Relaxed structures: P63/mmc AuSn(0001) on R-3m YOF(0001)

3 cells of AuSn(0001) on 4 of YOF(0001), with [01-10] along [1-210]; the film is strained by +0.9% and +0.9% in the plane and −0.4% along its normal. The learned potential PET-MAD placed the film on the substrate, for up to three pairs of terminations. DFT then relaxed up to 6 Å on each side of the interface, with the rest of the substrate held and the rest of the film rigid, and the same atoms of each slab alone.

The interface (15 Au, 24 F, 24 O, 15 Sn and 24 Y atoms), relaxed in r2SCAN+rVV10:
102
Lattice="7.5721 0 0 -3.786 6.5576 0 0 0 46.08" pbc="T T F"
F 1.896 1.097 6.911
F 5.682 1.097 6.911
F 0.003 4.375 6.911
F 3.789 4.375 6.911
Y 0 2.186 7.973
Y 3.786 2.186 7.973
Y -1.893 5.464 7.973
Y 1.893 5.464 7.973
O 0.001 0 8.544
O 3.788 0 8.544
O -1.891 3.279 8.544
O 1.895 3.279 8.544
O 0 2.186 10.229
O 3.787 2.186 10.229
O -1.893 5.465 10.229
O 1.894 5.465 10.229
Y -0.001 0.001 10.792
Y 3.785 0.001 10.792
Y -1.894 3.279 10.792
Y 1.892 3.279 10.792
F 1.893 1.093 11.851
F 5.679 1.093 11.851
F 0 4.372 11.851
F 3.786 4.372 11.851
F 0 0 13.208
F 3.786 0 13.208
F -1.893 3.279 13.208
F 1.893 3.279 13.208
Y 1.893 1.093 14.254
Y 5.679 1.093 14.254
Y 0 4.372 14.254
Y 3.786 4.372 14.254
O 0 2.186 14.81
O 3.786 2.186 14.81
O -1.893 5.465 14.81
O 1.893 5.465 14.81
O 1.893 1.093 16.527
O 5.679 1.093 16.527
O 0 4.372 16.527
O 3.786 4.372 16.527
Y 0 2.186 17.082
Y 3.786 2.186 17.082
Y -1.893 5.465 17.082
Y 1.893 5.465 17.082
F 0 0 18.129
F 3.786 0 18.129
F -1.893 3.279 18.129
F 1.893 3.279 18.129
F 0.006 2.181 19.493
F 3.778 2.181 19.493
F -1.894 5.471 19.492
F 1.892 5.463 19.498
Y 1.891 3.278 20.547
Y 5.678 3.277 20.521
Y -0.001 6.556 20.547
Y 3.784 6.555 20.548
O 1.891 1.09 21.124
O 5.679 1.096 21.095
O -0.006 4.368 21.095
O 3.789 4.367 21.095
O 1.89 3.305 22.798
O 5.676 3.275 22.764
O 0.026 6.543 22.801
O 3.758 6.538 22.804
Y 5.676 1.113 23.347
Y -0.02 4.357 23.345
Y 3.804 4.358 23.347
Y 1.891 1.091 23.381
F -0.019 2.182 24.348
F -1.881 5.446 24.349
F 3.787 2.202 24.351
F 1.885 5.452 24.563
Sn 1.864 1.044 26.919
Sn 5.65 3.23 26.907
Sn 1.869 5.423 27.088
Au 0.589 3.222 28.048
Au 4.385 1.064 28.052
Au 4.409 5.412 28.051
Sn -0.629 1.089 29.494
Sn 3.152 3.188 29.489
Sn -0.709 5.424 29.49
Au 4.386 1.022 30.902
Au 0.604 3.229 30.903
Au 4.37 5.406 30.901
Sn 1.85 1.02 32.289
Sn 5.636 3.206 32.289
Sn 1.85 5.392 32.289
Au 4.374 1.02 33.681
Au 0.588 3.206 33.681
Au 4.374 5.392 33.681
Sn 6.904 1.021 35.118
Sn 3.118 3.207 35.118
Sn -0.668 5.393 35.118
Au 4.381 1.025 36.462
Au 0.595 3.211 36.462
Au 4.381 5.397 36.462
Sn 1.844 1.015 38.101
Sn 5.63 3.201 38.101
Sn 1.844 5.387 38.101
Au 4.364 1.012 39.247
Au 0.578 3.197 39.247
Au 4.365 5.383 39.247

The strained slab of P63/mmc AuSn(0001) alone (15 Au and 15 Sn atoms), relaxed in r2SCAN+rVV10:
30
Lattice="7.5721 0 0 -3.786 6.5576 0 0 0 25.6" pbc="T T F"
Sn 1.852 1.017 6.619
Sn 5.638 3.203 6.619
Sn 1.852 5.389 6.619
Au 4.376 1.017 7.789
Au 0.59 3.203 7.789
Au 4.376 5.389 7.789
Sn 6.904 1.026 9.187
Sn 3.118 3.212 9.187
Sn -0.668 5.398 9.187
Au 4.378 1.023 10.635
Au 0.592 3.209 10.635
Au 4.378 5.395 10.635
Sn 1.849 1.015 12.021
Sn 5.635 3.201 12.021
Sn 1.849 5.387 12.021
Au 4.373 1.015 13.413
Au 0.587 3.201 13.413
Au 4.373 5.387 13.413
Sn 6.903 1.016 14.85
Sn 3.117 3.202 14.85
Sn -0.669 5.388 14.85
Au 4.38 1.02 16.194
Au 0.594 3.206 16.194
Au 4.38 5.391 16.194
Sn 1.843 1.01 17.833
Sn 5.629 3.196 17.833
Sn 1.843 5.382 17.833
Au 4.364 1.006 18.979
Au 0.577 3.192 18.979
Au 4.364 5.378 18.979

The interface (15 Au, 24 F, 24 O, 15 Sn and 24 Y atoms), relaxed in r2SCAN+rVV10:
102
Lattice="7.5721 0 0 -3.786 6.5576 0 0 0 46.08" pbc="T T F"
F 1.896 1.097 7.118
F 5.682 1.097 7.118
F 0.003 4.375 7.118
F 3.789 4.375 7.118
Y 0 2.186 8.181
Y 3.786 2.186 8.181
Y -1.893 5.464 8.181
Y 1.893 5.464 8.181
O 0.001 0 8.752
O 3.788 0 8.752
O -1.891 3.279 8.752
O 1.895 3.279 8.752
O 0 2.186 10.437
O 3.787 2.186 10.437
O -1.893 5.465 10.437
O 1.894 5.465 10.437
Y -0.001 0.001 10.999
Y 3.785 0.001 10.999
Y -1.894 3.279 10.999
Y 1.892 3.279 10.999
F 1.893 1.093 12.059
F 5.679 1.093 12.059
F 0 4.372 12.059
F 3.786 4.372 12.059
F 0 0 13.415
F 3.786 0 13.415
F -1.893 3.279 13.415
F 1.893 3.279 13.415
Y 1.893 1.093 14.461
Y 5.679 1.093 14.461
Y 0 4.372 14.461
Y 3.786 4.372 14.461
O 0 2.186 15.017
O 3.786 2.186 15.017
O -1.893 5.465 15.017
O 1.893 5.465 15.017
O 1.893 1.093 16.734
O 5.679 1.093 16.734
O 0 4.372 16.734
O 3.786 4.372 16.734
Y 0 2.186 17.29
Y 3.786 2.186 17.29
Y -1.893 5.465 17.29
Y 1.893 5.465 17.29
F 0 0 18.336
F 3.786 0 18.336
F -1.893 3.279 18.336
F 1.893 3.279 18.336
F 0 2.183 19.7
F 3.786 2.186 19.7
F -1.895 5.465 19.7
F 1.894 5.465 19.699
Y 3.786 -0.001 20.745
Y 1.893 3.276 20.744
Y 5.677 3.278 20.744
Y -3.786 6.557 20.75
O 1.894 1.09 21.31
O 5.679 1.092 21.309
O 0 4.371 21.301
O 3.783 4.371 21.31
O 0.001 0.001 23.002
O -1.893 3.283 22.987
O 1.886 3.275 22.991
O 0.002 6.551 22.993
Y -0.001 4.369 23.545
Y 1.895 1.094 23.563
Y 5.675 1.094 23.559
Y 3.786 4.366 23.561
F -0.029 2.199 24.605
F 3.786 2.183 24.561
F 1.906 5.441 24.604
F -1.88 5.471 24.612
Au 4.482 0.542 27.282
Au 1.958 1.989 27.294
Au 4.48 3.465 27.304
Sn -0.71 1.954 27.648
Sn 1.998 4.771 27.644
Sn -1.757 5.765 27.631
Au -0.183 4.131 29.393
Au 3.618 6.306 29.396
Au 3.635 1.972 29.551
Sn 6.198 1.955 30.843
Sn 2.332 4.186 30.841
Sn -1.444 6.298 30.834
Au 3.622 1.956 32.22
Au -0.165 4.142 32.22
Au 3.622 6.328 32.22
Sn 1.097 1.956 33.612
Sn 4.883 4.142 33.612
Sn 1.097 6.328 33.612
Au 3.62 1.954 35.01
Au -0.166 4.14 35.01
Au 3.62 6.326 35.01
Sn 6.147 1.954 36.429
Sn 2.361 4.14 36.429
Sn -1.425 6.326 36.429
Au 3.623 1.955 37.871
Au -0.163 4.14 37.871
Au 3.623 6.326 37.871
Sn 1.099 1.953 39.014
Sn 4.885 4.139 39.014
Sn 1.099 6.325 39.014

The strained slab of P63/mmc AuSn(0001) alone (15 Au and 15 Sn atoms), relaxed in r2SCAN+rVV10:
30
Lattice="7.5721 0 0 -3.786 6.5576 0 0 0 25.6" pbc="T T F"
Au 4.417 0.403 6.98
Au 1.894 1.86 6.98
Au 4.417 3.316 6.995
Sn -0.773 1.837 7.311
Sn 1.945 4.64 7.307
Sn -1.821 5.627 7.298
Au -0.231 4.023 9.056
Au 3.565 6.197 9.056
Au 3.565 1.841 9.226
Sn 6.144 1.841 10.502
Sn 2.272 4.075 10.504
Sn -1.51 6.171 10.498
Au 3.558 1.838 11.883
Au -0.228 4.024 11.883
Au 3.558 6.21 11.883
Sn 1.034 1.838 13.275
Sn 4.82 4.024 13.275
Sn 1.034 6.21 13.275
Au 3.557 1.837 14.673
Au -0.229 4.022 14.673
Au 3.557 6.208 14.673
Sn 6.084 1.836 16.091
Sn 2.298 4.022 16.091
Sn -1.488 6.208 16.091
Au 3.56 1.837 17.533
Au -0.226 4.023 17.533
Au 3.56 6.208 17.533
Sn 1.036 1.835 18.676
Sn 4.822 4.021 18.676
Sn 1.036 6.207 18.676
